Relaxed structures from a DFT study of H at the coincidence interface of Cu(111) with bcc Ta(110)

They can include metastable forms and reference structures, such as a clean host or a free molecule. Learned potentials proposed many of the starting structures, and made any amorphous part.

A periodic cell (Cu98HTa40), relaxed in r2SCAN with the first 24 atoms held:
139
Lattice="7.5846 4.379 0 -2.5282 8.7579 0 0.9129 1.7468 23.9855" pbc="T T T"
Ta 0.338 3.872 20.048
Ta 3.619 4.77 20.002
Ta 6.896 5.652 20.015
Ta 4.634 7.392 20.05
Ta -0.975 8.268 20.037
Ta 0.043 10.903 19.997
Ta 3.338 11.817 20.033
Ta 1.357 6.507 20.109
Ta 2.33 9.189 20.098
Ta 5.619 10.016 20.083
Cu 1.108 2.26 22.237
Cu 2.27 4.449 22.222
Cu 5.094 4.63 22.236
Cu 1.385 11.192 22.22
Cu 3.554 6.615 22.31
Cu 6.22 6.824 22.319
Cu 0.084 9.008 22.298
Cu 5.026 13.202 22.303
Cu 4.904 8.844 22.408
Cu 3.815 10.988 22.425
Cu 6.289 11.154 22.401
Cu 7.389 9.021 22.455
Cu 1.112 6.769 22.619
Cu 2.482 8.844 22.604
Cu 2.832 2.093 0.334
Cu 0.274 2.047 0.411
Cu 6.613 4.24 0.391
Cu 4.087 4.25 0.401
Cu -0.946 8.674 0.371
Cu 2.831 10.816 0.414
Cu 1.545 4.213 0.499
Cu 5.335 6.421 0.506
Cu 4.1 8.602 0.512
Cu 1.558 8.651 0.505
Cu 5.377 10.842 0.451
Cu -1.006 4.243 0.595
Cu 2.828 6.385 0.553
Cu 0.271 6.462 0.602
Cu 1.602 1.35 2.46
Cu 2.861 3.522 2.494
Cu 5.388 3.526 2.478
Cu 6.65 5.706 2.505
Cu 1.582 10.106 2.504
Cu 4.1 10.089 2.52
Cu 5.386 12.294 2.483
Cu 0.311 3.507 2.555
Cu -0.982 5.709 2.604
Cu 1.559 5.692 2.587
Cu 4.107 5.693 2.556
Cu 0.299 7.919 2.568
Cu 2.821 7.887 2.565
Cu 5.343 7.88 2.595
Cu 0.36 0.611 4.544
Cu 1.614 2.797 4.561
Cu 4.142 2.798 4.553
Cu 0.305 4.972 4.635
Cu 2.853 4.977 4.599
Cu 5.404 4.983 4.564
Cu -0.948 7.17 4.631
Cu 1.571 7.157 4.638
Cu 4.096 7.157 4.636
Cu 6.646 7.166 4.601
Cu 2.85 9.345 4.597
Cu 5.355 9.346 4.647
Cu 0.338 9.367 4.588
Cu 4.136 11.546 4.557
Cu 0.368 2.077 6.603
Cu 2.891 2.069 6.621
Cu 1.6 4.261 6.646
Cu 4.148 4.263 6.606
Cu 6.7 4.252 6.582
Cu 5.397 6.446 6.648
Cu 2.888 10.795 6.614
Cu 0.324 6.43 6.718
Cu 2.85 6.429 6.708
Cu -0.911 8.629 6.668
Cu 1.606 8.605 6.682
Cu 4.112 8.603 6.73
Cu 6.644 8.626 6.698
Cu 5.386 10.8 6.704
Cu 2.882 3.57 8.642
Cu 6.721 5.719 8.605
Cu 2.925 12.261 8.569
Cu 0.375 3.532 8.708
Cu 4.166 5.735 8.711
Cu -0.912 10.119 8.681
Cu 1.626 10.062 8.668
Cu 5.399 12.254 8.729
Cu -0.905 5.714 8.806
Cu 1.621 5.7 8.807
Cu 0.353 7.9 8.778
Cu 5.435 7.903 8.796
Cu 4.127 10.035 8.802
Cu 2.879 7.857 8.858
Cu 1.652 11.618 10.534
Cu 5.531 4.926 10.568
Cu 0.285 9.487 10.748
Cu 1.743 2.876 10.799
Cu 6.819 7.057 10.757
Cu 4.035 11.448 10.841
Cu 5.408 13.691 10.763
Cu 0.379 4.88 10.876
Cu 3.076 5.077 10.902
Cu 1.515 7.071 10.945
Cu -0.939 7.256 10.872
Cu 2.696 9.272 10.94
Cu 5.489 9.438 10.941
Cu 4.339 7.248 10.972
Ta 1.587 11.258 13.025
Ta 0.932 1.724 13.094
Ta 1.922 4.35 13.15
Ta 5.181 5.277 13.057
Ta 6.216 7.873 13.14
Ta 0.675 8.635 13.141
Ta 5.061 12.224 13.112
Ta -0.328 6.065 13.175
Ta 2.956 6.977 13.183
Ta 3.993 9.577 13.169
H 3.167 12.224 13.552
Ta 0.306 3.901 15.437
Ta 3.59 4.769 15.423
Ta 6.877 5.663 15.402
Ta -0.966 8.267 15.44
Ta 0.053 10.891 15.391
Ta 1.322 6.526 15.48
Ta 4.598 7.397 15.459
Ta 2.334 9.155 15.457
Ta 5.602 10.025 15.473
Ta 3.339 11.776 15.458
Ta 0.951 1.709 17.714
Ta 1.959 4.343 17.735
Ta 5.239 5.212 17.72
Ta 1.696 11.339 17.724
Ta -0.32 6.078 17.798
Ta 2.961 6.974 17.786
Ta 6.251 7.835 17.76
Ta 0.689 8.709 17.765
Ta 3.973 9.601 17.794
Ta 4.991 12.22 17.752

A periodic cell (Cu98HTa40), relaxed in r2SCAN with the first 24 atoms held:
139
Lattice="7.5846 4.379 0 -2.5282 8.7579 0 0.9129 1.7468 23.9855" pbc="T T T"
Ta 0.338 3.872 20.048
Ta 3.619 4.77 20.002
Ta 6.896 5.652 20.015
Ta 4.634 7.392 20.05
Ta -0.975 8.268 20.037
Ta 0.043 10.903 19.997
Ta 3.338 11.817 20.033
Ta 1.357 6.507 20.109
Ta 2.33 9.189 20.098
Ta 5.619 10.016 20.083
Cu 1.108 2.26 22.237
Cu 2.27 4.449 22.222
Cu 5.094 4.63 22.236
Cu 1.385 11.192 22.22
Cu 3.554 6.615 22.31
Cu 6.22 6.824 22.319
Cu 0.084 9.008 22.298
Cu 5.026 13.202 22.303
Cu 4.904 8.844 22.408
Cu 3.815 10.988 22.425
Cu 6.289 11.154 22.401
Cu 7.389 9.021 22.455
Cu 1.112 6.769 22.619
Cu 2.482 8.844 22.604
Cu 2.816 2.094 0.335
Cu 0.258 2.049 0.411
Cu 6.596 4.242 0.391
Cu 4.072 4.253 0.4
Cu -0.963 8.676 0.374
Cu 2.814 10.819 0.414
Cu 1.53 4.215 0.5
Cu 5.319 6.425 0.505
Cu 4.083 8.607 0.513
Cu 1.54 8.654 0.504
Cu 5.358 10.845 0.453
Cu -1.022 4.246 0.59
Cu 2.813 6.389 0.553
Cu 0.254 6.466 0.599
Cu 1.569 1.353 2.464
Cu 2.832 3.527 2.494
Cu 5.356 3.53 2.481
Cu 6.621 5.711 2.504
Cu 1.549 10.11 2.505
Cu 4.067 10.095 2.523
Cu 5.353 12.299 2.487
Cu 0.282 3.512 2.552
Cu -1.014 5.716 2.598
Cu 1.531 5.699 2.582
Cu 4.079 5.699 2.554
Cu 0.266 7.924 2.567
Cu 2.79 7.895 2.564
Cu 5.314 7.888 2.591
Cu 0.311 0.615 4.552
Cu 1.572 2.804 4.56
Cu 4.096 2.802 4.558
Cu 0.262 4.982 4.623
Cu 2.812 4.986 4.593
Cu 5.361 4.991 4.563
Cu -0.998 7.176 4.63
Cu 1.525 7.167 4.631
Cu 4.052 7.169 4.628
Cu 6.605 7.176 4.594
Cu 0.289 9.374 4.593
Cu 2.802 9.354 4.603
Cu 5.309 9.356 4.644
Cu 4.087 11.552 4.566
Cu 0.313 2.085 6.598
Cu 2.832 2.075 6.631
Cu 1.544 4.273 6.632
Cu 4.093 4.27 6.602
Cu 6.632 4.253 6.596
Cu 5.343 6.461 6.633
Cu 2.826 10.8 6.629
Cu 0.262 6.443 6.707
Cu 2.79 6.446 6.69
Cu -0.977 8.633 6.675
Cu 1.542 8.615 6.69
Cu 4.051 8.617 6.734
Cu 6.588 8.641 6.683
Cu 5.322 10.808 6.712
Cu 2.808 3.587 8.636
Cu 6.653 5.726 8.592
Cu 2.835 12.254 8.596
Cu 1.54 1.361 8.686
Cu 0.3 3.546 8.686
Cu 4.099 5.759 8.67
Cu 1.554 10.064 8.692
Cu -0.972 5.729 8.801
Cu 1.54 5.725 8.773
Cu 0.277 7.909 8.784
Cu 5.367 7.923 8.776
Cu 4.058 10.053 8.834
Cu 5.314 12.262 8.751
Cu 2.807 7.877 8.869
Cu 5.424 4.95 10.53
Cu 1.509 11.606 10.566
Cu 6.725 7.067 10.726
Cu 1.614 2.86 10.761
Cu 2.95 5.144 10.784
Cu 0.191 9.476 10.769
Cu 5.3 13.696 10.799
Cu 0.329 4.89 10.872
Cu -1.024 7.262 10.882
Cu 5.442 9.448 10.932
Cu 3.918 11.472 10.91
Cu 1.437 7.098 10.956
Cu 4.279 7.264 10.961
Cu 2.634 9.281 10.99
H 3.748 4.154 12.341
Ta 0.953 1.712 13.104
Ta 1.96 4.326 13.125
Ta 5.244 5.231 13.064
Ta 6.272 7.876 13.135
Ta 1.769 11.233 13.102
Ta -0.312 6.081 13.174
Ta 2.949 6.967 13.184
Ta 0.694 8.648 13.159
Ta 4.04 9.562 13.19
Ta 5.024 12.216 13.16
Ta 0.331 3.901 15.438
Ta 3.613 4.768 15.435
Ta 6.893 5.659 15.394
Ta -0.948 8.27 15.447
Ta 0.077 10.891 15.401
Ta 3.355 11.778 15.427
Ta 1.338 6.519 15.476
Ta 4.622 7.39 15.45
Ta 2.355 9.146 15.467
Ta 5.631 10.022 15.479
Ta 0.956 1.707 17.718
Ta 1.971 4.338 17.734
Ta 5.245 5.211 17.718
Ta 1.706 11.337 17.725
Ta 4.998 12.219 17.749
Ta -0.307 6.075 17.798
Ta 2.971 6.973 17.784
Ta 6.262 7.833 17.759
Ta 0.697 8.707 17.776
Ta 3.986 9.598 17.797

A periodic cell (Cu98HTa40), relaxed in r2SCAN with the first 24 atoms held:
139
Lattice="7.5846 4.379 0 -2.5282 8.7579 0 0.9129 1.7468 23.9855" pbc="T T T"
Ta 0.338 3.872 20.048
Ta 3.619 4.77 20.002
Ta 6.896 5.652 20.015
Ta 4.634 7.392 20.05
Ta -0.975 8.268 20.037
Ta 0.043 10.903 19.997
Ta 3.338 11.817 20.033
Ta 1.357 6.507 20.109
Ta 2.33 9.189 20.098
Ta 5.619 10.016 20.083
Cu 1.108 2.26 22.237
Cu 2.27 4.449 22.222
Cu 5.094 4.63 22.236
Cu 1.385 11.192 22.22
Cu 3.554 6.615 22.31
Cu 6.22 6.824 22.319
Cu 0.084 9.008 22.298
Cu 5.026 13.202 22.303
Cu 4.904 8.844 22.408
Cu 3.815 10.988 22.425
Cu 6.289 11.154 22.401
Cu 7.389 9.021 22.455
Cu 1.112 6.769 22.619
Cu 2.482 8.844 22.604
Cu 2.82 2.092 0.334
Cu 0.262 2.046 0.412
Cu 4.075 4.25 0.401
Cu 6.601 4.239 0.391
Cu -0.959 8.674 0.373
Cu 2.818 10.816 0.414
Cu 1.533 4.212 0.499
Cu 5.322 6.421 0.505
Cu 4.088 8.603 0.512
Cu 1.545 8.651 0.504
Cu 5.363 10.842 0.452
Cu -1.017 4.242 0.592
Cu 2.816 6.385 0.553
Cu 0.258 6.463 0.6
Cu 1.577 1.349 2.463
Cu 2.837 3.521 2.495
Cu 5.364 3.525 2.479
Cu 6.627 5.705 2.504
Cu 1.556 10.106 2.503
Cu 4.075 10.089 2.521
Cu 5.362 12.294 2.485
Cu 0.289 3.506 2.554
Cu -1.006 5.71 2.599
Cu 1.537 5.693 2.585
Cu 4.084 5.692 2.555
Cu 0.274 7.92 2.567
Cu 2.797 7.888 2.562
Cu 5.32 7.881 2.592
Cu 0.323 0.609 4.548
Cu 1.579 2.796 4.563
Cu 4.106 2.796 4.555
Cu 0.27 4.974 4.628
Cu 2.819 4.977 4.597
Cu 5.37 4.983 4.563
Cu -0.985 7.169 4.63
Cu 1.536 7.158 4.633
Cu 4.061 7.158 4.63
Cu 6.613 7.167 4.597
Cu 2.813 9.345 4.596
Cu 5.32 9.347 4.643
Cu 0.301 9.367 4.591
Cu 4.1 11.546 4.56
Cu 0.322 2.075 6.604
Cu 2.846 2.067 6.627
Cu 6.648 4.247 6.59
Cu 1.551 4.264 6.639
Cu 4.105 4.261 6.604
Cu 5.353 6.448 6.639
Cu 2.841 10.792 6.617
Cu 0.278 6.431 6.715
Cu 2.801 6.432 6.698
Cu -0.961 8.626 6.672
Cu 1.558 8.604 6.685
Cu 4.064 8.602 6.726
Cu 6.598 8.628 6.691
Cu 5.339 10.8 6.705
Cu 2.82 3.577 8.631
Cu 6.662 5.715 8.603
Cu 2.854 12.246 8.585
Cu 1.561 1.359 8.681
Cu 0.315 3.536 8.7
Cu 4.106 5.744 8.686
Cu 1.573 10.054 8.678
Cu 5.336 12.256 8.738
Cu -0.956 5.718 8.804
Cu 1.565 5.707 8.801
Cu 0.296 7.899 8.782
Cu 5.379 7.908 8.786
Cu 4.075 10.03 8.798
Cu 2.823 7.861 8.865
Cu 5.432 4.937 10.542
Cu 1.522 11.595 10.548
Cu 6.739 7.059 10.743
Cu 1.645 2.871 10.778
Cu 0.21 9.473 10.758
Cu 3.972 11.431 10.815
Cu 5.33 13.704 10.774
Cu 0.334 4.888 10.877
Cu 3.006 5.093 10.874
Cu -1.01 7.265 10.883
Cu 5.453 9.439 10.94
Cu 1.456 7.085 10.951
Cu 4.282 7.263 10.973
Cu 2.644 9.281 10.972
H 3.231 12.374 12.364
Ta 0.955 1.715 13.102
Ta 1.937 4.339 13.141
Ta 5.214 5.315 13.08
Ta 6.274 7.907 13.14
Ta 1.725 11.313 13.075
Ta 5.013 12.227 13.146
Ta -0.308 6.098 13.176
Ta 2.924 6.977 13.188
Ta 0.701 8.676 13.155
Ta 4.008 9.575 13.188
Ta 0.327 3.904 15.438
Ta 3.614 4.768 15.408
Ta 6.888 5.661 15.401
Ta -0.951 8.272 15.449
Ta 0.071 10.893 15.393
Ta 3.354 11.781 15.448
Ta 1.334 6.526 15.483
Ta 4.612 7.4 15.452
Ta 2.344 9.157 15.465
Ta 5.624 10.031 15.474
Ta 0.955 1.709 17.717
Ta 1.968 4.341 17.733
Ta 5.243 5.216 17.718
Ta 1.704 11.342 17.722
Ta -0.311 6.08 17.799
Ta 2.967 6.973 17.786
Ta 6.262 7.836 17.761
Ta 0.697 8.711 17.774
Ta 3.981 9.598 17.796
Ta 4.994 12.222 17.75

A periodic cell (Cu98HTa40), relaxed in r2SCAN with the first 24 atoms held:
139
Lattice="7.5846 4.379 0 -2.5282 8.7579 0 0.9129 1.7468 23.9855" pbc="T T T"
Ta 0.338 3.872 20.048
Ta 3.619 4.77 20.002
Ta 6.896 5.652 20.015
Ta 4.634 7.392 20.05
Ta -0.975 8.268 20.037
Ta 0.043 10.903 19.997
Ta 3.338 11.817 20.033
Ta 1.357 6.507 20.109
Ta 2.33 9.189 20.098
Ta 5.619 10.016 20.083
Cu 1.108 2.26 22.237
Cu 2.27 4.449 22.222
Cu 5.094 4.63 22.236
Cu 1.385 11.192 22.22
Cu 3.554 6.615 22.31
Cu 6.22 6.824 22.319
Cu 0.084 9.008 22.298
Cu 5.026 13.202 22.303
Cu 4.904 8.844 22.408
Cu 3.815 10.988 22.425
Cu 6.289 11.154 22.401
Cu 7.389 9.021 22.455
Cu 1.112 6.769 22.619
Cu 2.482 8.844 22.604
Cu 2.819 2.092 0.334
Cu 0.26 2.046 0.411
Cu 6.6 4.24 0.391
Cu 4.074 4.251 0.401
Cu -0.96 8.674 0.373
Cu 2.816 10.816 0.414
Cu 1.533 4.212 0.499
Cu 5.321 6.422 0.505
Cu 4.086 8.604 0.513
Cu 1.543 8.652 0.503
Cu 5.362 10.842 0.453
Cu -1.019 4.243 0.592
Cu 2.815 6.386 0.554
Cu 0.256 6.463 0.599
Cu 1.576 1.349 2.461
Cu 2.836 3.522 2.494
Cu 5.362 3.526 2.479
Cu 6.625 5.706 2.505
Cu 1.555 10.106 2.505
Cu 4.073 10.091 2.521
Cu 5.359 12.294 2.486
Cu 0.287 3.507 2.552
Cu -1.007 5.71 2.6
Cu 1.535 5.693 2.584
Cu 4.083 5.694 2.556
Cu 0.272 7.919 2.565
Cu 2.796 7.89 2.564
Cu 5.319 7.882 2.593
Cu 0.321 0.61 4.547
Cu 1.577 2.796 4.56
Cu 4.104 2.798 4.555
Cu 0.27 4.973 4.627
Cu 2.818 4.978 4.596
Cu 5.367 4.984 4.565
Cu -0.988 7.169 4.63
Cu 1.533 7.159 4.633
Cu 4.058 7.161 4.632
Cu 6.612 7.167 4.598
Cu 2.811 9.347 4.601
Cu 5.316 9.349 4.643
Cu 0.298 9.366 4.588
Cu 4.096 11.546 4.564
Cu 0.32 2.073 6.605
Cu 2.842 2.064 6.621
Cu 6.649 4.25 6.59
Cu 1.552 4.262 6.637
Cu 4.103 4.263 6.605
Cu 5.35 6.45 6.64
Cu 2.836 10.794 6.625
Cu 0.275 6.428 6.712
Cu 2.8 6.434 6.7
Cu -0.963 8.624 6.671
Cu 1.555 8.606 6.684
Cu 4.062 8.608 6.734
Cu 6.594 8.63 6.684
Cu 5.334 10.801 6.709
Cu 2.825 3.569 8.628
Cu 6.654 5.713 8.607
Cu 2.863 12.254 8.582
Cu 1.551 1.353 8.682
Cu 0.307 3.536 8.684
Cu 4.106 5.742 8.692
Cu 1.567 10.059 8.683
Cu 5.334 12.252 8.745
Cu -0.964 5.713 8.8
Cu 1.563 5.701 8.802
Cu 0.297 7.884 8.771
Cu 5.38 7.909 8.783
Cu 4.069 10.044 8.826
Cu 2.82 7.862 8.862
Cu 1.553 11.619 10.547
Cu 5.431 4.927 10.561
Cu 1.643 2.881 10.735
Cu 6.752 7.054 10.746
Cu 0.211 9.424 10.709
Cu 5.312 13.681 10.788
Cu 0.318 4.883 10.87
Cu 3.003 5.078 10.873
Cu -1.005 7.244 10.874
Cu 4.29 7.246 10.945
Cu 5.432 9.437 10.94
Cu 3.942 11.46 10.905
Cu 1.469 7.066 10.967
Cu 2.658 9.27 10.962
H 0.218 10.244 12.348
Ta 0.944 1.725 13.099
Ta 1.924 4.35 13.137
Ta 5.267 5.246 13.073
Ta 6.224 7.876 13.143
Ta 1.73 11.319 13.078
Ta -0.331 6.065 13.171
Ta 2.989 6.937 13.182
Ta 0.741 8.622 13.178
Ta 3.991 9.592 13.194
Ta 5.032 12.226 13.152
Ta 0.317 3.903 15.435
Ta 3.616 4.763 15.4
Ta 6.896 5.664 15.4
Ta -0.941 8.274 15.447
Ta 0.067 10.907 15.425
Ta 3.353 11.79 15.415
Ta 1.339 6.519 15.472
Ta 4.613 7.395 15.462
Ta 2.346 9.151 15.476
Ta 5.618 10.029 15.474
Ta 0.957 1.71 17.719
Ta 1.966 4.343 17.736
Ta 5.247 5.212 17.717
Ta 1.7 11.342 17.723
Ta 4.999 12.221 17.748
Ta -0.314 6.077 17.801
Ta 2.973 6.973 17.786
Ta 6.257 7.835 17.76
Ta 0.699 8.709 17.776
Ta 3.978 9.6 17.793

A periodic cell (Cu98HTa40), relaxed in r2SCAN with the first 24 atoms held:
139
Lattice="7.5846 4.379 0 -2.5282 8.7579 0 0.9129 1.7468 23.9855" pbc="T T T"
Ta 0.338 3.872 20.048
Ta 3.619 4.77 20.002
Ta 6.896 5.652 20.015
Ta 4.634 7.392 20.05
Ta -0.975 8.268 20.037
Ta 0.043 10.903 19.997
Ta 3.338 11.817 20.033
Ta 1.357 6.507 20.109
Ta 2.33 9.189 20.098
Ta 5.619 10.016 20.083
Cu 1.108 2.26 22.237
Cu 2.27 4.449 22.222
Cu 5.094 4.63 22.236
Cu 1.385 11.192 22.22
Cu 3.554 6.615 22.31
Cu 6.22 6.824 22.319
Cu 0.084 9.008 22.298
Cu 5.026 13.202 22.303
Cu 4.904 8.844 22.408
Cu 3.815 10.988 22.425
Cu 6.289 11.154 22.401
Cu 7.389 9.021 22.455
Cu 1.112 6.769 22.619
Cu 2.482 8.844 22.604
Cu 2.817 2.094 0.335
Cu 0.259 2.048 0.412
Cu 6.598 4.241 0.391
Cu 4.072 4.252 0.401
Cu -0.962 8.675 0.373
Cu 2.815 10.818 0.414
Cu 1.531 4.214 0.5
Cu 5.32 6.423 0.505
Cu 4.084 8.605 0.512
Cu 1.542 8.654 0.504
Cu 5.361 10.845 0.452
Cu -1.021 4.246 0.591
Cu 2.814 6.387 0.553
Cu 0.255 6.465 0.6
Cu 1.572 1.352 2.463
Cu 2.833 3.525 2.495
Cu 5.358 3.528 2.479
Cu 6.622 5.709 2.505
Cu 1.551 10.11 2.506
Cu 4.07 10.093 2.521
Cu 5.356 12.297 2.487
Cu 0.284 3.51 2.552
Cu -1.011 5.714 2.599
Cu 1.533 5.697 2.584
Cu 4.08 5.696 2.555
Cu 0.269 7.923 2.567
Cu 2.792 7.892 2.563
Cu 5.315 7.885 2.59
Cu 0.315 0.613 4.55
Cu 1.572 2.802 4.561
Cu 4.098 2.803 4.559
Cu 0.265 4.979 4.626
Cu 2.813 4.983 4.597
Cu 5.362 4.987 4.563
Cu -0.993 7.174 4.632
Cu 1.528 7.165 4.634
Cu 4.054 7.164 4.629
Cu 6.606 7.173 4.594
Cu 0.292 9.372 4.593
Cu 2.806 9.351 4.597
Cu 5.312 9.353 4.64
Cu 4.09 11.55 4.562
Cu 0.311 2.081 6.601
Cu 2.833 2.075 6.63
Cu 1.547 4.27 6.638
Cu 4.096 4.271 6.607
Cu 6.638 4.253 6.593
Cu 5.345 6.456 6.636
Cu 2.828 10.796 6.622
Cu 0.269 6.438 6.715
Cu 2.792 6.442 6.697
Cu -0.971 8.632 6.674
Cu 1.546 8.614 6.686
Cu 4.054 8.614 6.726
Cu 6.591 8.637 6.682
Cu 5.326 10.803 6.703
Cu 2.82 3.584 8.64
Cu 6.645 5.718 8.604
Cu 2.841 12.246 8.584
Cu 1.543 1.364 8.684
Cu 0.312 3.547 8.685
Cu 4.095 5.757 8.689
Cu 1.551 10.065 8.689
Cu 5.323 12.251 8.732
Cu -0.97 5.724 8.801
Cu 1.556 5.717 8.801
Cu 0.285 7.907 8.784
Cu 5.365 7.924 8.768
Cu 4.059 10.05 8.825
Cu 2.808 7.876 8.856
Cu 5.404 4.912 10.54
Cu 1.527 11.605 10.576
Cu 6.724 7.101 10.683
Cu 5.313 13.68 10.749
Cu 1.644 2.881 10.77
Cu 0.185 9.478 10.773
Cu 0.324 4.9 10.873
Cu 2.994 5.1 10.876
Cu -1.006 7.259 10.871
Cu 4.264 7.269 10.941
Cu 5.43 9.458 10.946
Cu 3.935 11.475 10.897
Cu 1.462 7.092 10.957
Cu 2.63 9.29 10.96
H 6.743 6.313 12.338
Ta 0.959 1.706 13.099
Ta 1.928 4.336 13.139
Ta 5.235 5.235 13.068
Ta 1.706 11.308 13.085
Ta 5.03 12.213 13.15
Ta -0.293 6.123 13.169
Ta 2.965 6.959 13.187
Ta 6.227 7.94 13.162
Ta 0.741 8.686 13.161
Ta 3.97 9.611 13.184
Ta 0.316 3.905 15.44
Ta 3.61 4.762 15.402
Ta 6.893 5.651 15.426
Ta -0.943 8.276 15.443
Ta 0.065 10.892 15.399
Ta 3.347 11.79 15.415
Ta 1.342 6.526 15.476
Ta 4.617 7.402 15.461
Ta 2.351 9.158 15.477
Ta 5.622 10.035 15.468
Ta 0.953 1.708 17.719
Ta 1.966 4.341 17.732
Ta 5.247 5.213 17.718
Ta 1.7 11.342 17.722
Ta -0.306 6.08 17.8
Ta 2.973 6.973 17.782
Ta 6.258 7.837 17.762
Ta 0.7 8.71 17.774
Ta 3.978 9.601 17.796
Ta 4.999 12.219 17.751

A periodic cell (Cu98HTa40), relaxed in r2SCAN with the first 24 atoms held:
139
Lattice="7.5846 4.379 0 -2.5282 8.7579 0 0.9129 1.7468 23.9855" pbc="T T T"
Ta 0.338 3.872 20.048
Ta 3.619 4.77 20.002
Ta 6.896 5.652 20.015
Ta 4.634 7.392 20.05
Ta -0.975 8.268 20.037
Ta 0.043 10.903 19.997
Ta 3.338 11.817 20.033
Ta 1.357 6.507 20.109
Ta 2.33 9.189 20.098
Ta 5.619 10.016 20.083
Cu 1.108 2.26 22.237
Cu 2.27 4.449 22.222
Cu 5.094 4.63 22.236
Cu 1.385 11.192 22.22
Cu 3.554 6.615 22.31
Cu 6.22 6.824 22.319
Cu 0.084 9.008 22.298
Cu 5.026 13.202 22.303
Cu 4.904 8.844 22.408
Cu 3.815 10.988 22.425
Cu 6.289 11.154 22.401
Cu 7.389 9.021 22.455
Cu 1.112 6.769 22.619
Cu 2.482 8.844 22.604
Cu 2.816 2.099 0.334
Cu 0.258 2.054 0.412
Cu 6.597 4.247 0.392
Cu 4.072 4.257 0.4
Cu -0.964 8.681 0.372
Cu 2.814 10.823 0.415
Cu 1.531 4.221 0.5
Cu 5.319 6.429 0.504
Cu 4.083 8.611 0.512
Cu 1.54 8.659 0.504
Cu 5.359 10.85 0.452
Cu -1.022 4.251 0.591
Cu 2.813 6.394 0.554
Cu 0.254 6.471 0.599
Cu 1.569 1.362 2.464
Cu 2.832 3.535 2.496
Cu 5.355 3.538 2.481
Cu 6.62 5.719 2.503
Cu 1.548 10.119 2.506
Cu 4.066 10.103 2.523
Cu 5.352 12.306 2.487
Cu 0.283 3.521 2.551
Cu -1.014 5.724 2.598
Cu 1.53 5.708 2.585
Cu 4.079 5.707 2.554
Cu 0.264 7.934 2.565
Cu 2.79 7.904 2.564
Cu 5.313 7.896 2.59
Cu 0.309 0.627 4.549
Cu 1.57 2.817 4.561
Cu 4.095 2.815 4.562
Cu 0.262 4.995 4.625
Cu 2.812 4.999 4.594
Cu 5.359 5.002 4.564
Cu -0.999 7.189 4.63
Cu 1.521 7.183 4.631
Cu 4.051 7.181 4.627
Cu 6.604 7.188 4.591
Cu 0.287 9.387 4.594
Cu 2.8 9.368 4.604
Cu 5.309 9.368 4.641
Cu 4.086 11.563 4.565
Cu 0.309 2.099 6.598
Cu 2.828 2.092 6.635
Cu 1.545 4.291 6.632
Cu 4.091 4.287 6.608
Cu 6.631 4.268 6.594
Cu 5.341 6.477 6.631
Cu 2.823 10.819 6.633
Cu 0.261 6.46 6.712
Cu 2.782 6.467 6.681
Cu -0.979 8.649 6.674
Cu 1.538 8.639 6.695
Cu 4.047 8.635 6.727
Cu 6.586 8.656 6.681
Cu 5.32 10.822 6.709
Cu 2.805 3.605 8.644
Cu 6.64 5.743 8.594
Cu 2.834 12.277 8.601
Cu 1.538 1.383 8.686
Cu 0.305 3.57 8.673
Cu 4.074 5.788 8.658
Cu 1.548 10.101 8.708
Cu 5.316 12.271 8.744
Cu -0.974 5.747 8.802
Cu 1.548 5.747 8.783
Cu 0.279 7.934 8.787
Cu 5.358 7.948 8.769
Cu 4.056 10.073 8.831
Cu 2.804 7.905 8.859
Cu 5.373 4.995 10.517
Cu 4.029 2.912 10.603
Cu 6.716 7.127 10.692
Cu 5.299 13.721 10.727
Cu 1.608 2.889 10.778
Cu 0.333 4.924 10.849
Cu 0.187 9.511 10.78
Cu 2.965 5.14 10.852
Cu 1.462 7.122 10.947
Cu -1 7.294 10.885
Cu 3.903 11.496 10.899
Cu 4.268 7.306 10.961
Cu 2.622 9.319 10.962
Cu 5.443 9.495 10.959
H 7.104 5.033 12.373
Ta 0.973 1.705 13.119
Ta 1.963 4.326 13.131
Ta 5.236 5.207 13.057
Ta 6.247 7.862 13.131
Ta 1.738 11.282 13.095
Ta -0.279 6.058 13.164
Ta 2.948 6.936 13.188
Ta 0.718 8.662 13.162
Ta 3.987 9.536 13.188
Ta 5.058 12.132 13.175
Ta 0.332 3.885 15.428
Ta 3.623 4.753 15.403
Ta 6.894 5.651 15.426
Ta 0.078 10.884 15.403
Ta 3.366 11.766 15.421
Ta 1.341 6.507 15.481
Ta 4.619 7.377 15.454
Ta -0.943 8.254 15.452
Ta 2.35 9.136 15.473
Ta 5.632 10.004 15.467
Ta 0.955 1.701 17.72
Ta 1.971 4.334 17.732
Ta 5.251 5.206 17.717
Ta 1.706 11.334 17.723
Ta -0.305 6.071 17.799
Ta 2.973 6.965 17.782
Ta 6.261 7.83 17.76
Ta 0.7 8.702 17.775
Ta 3.981 9.591 17.797
Ta 5.001 12.211 17.753
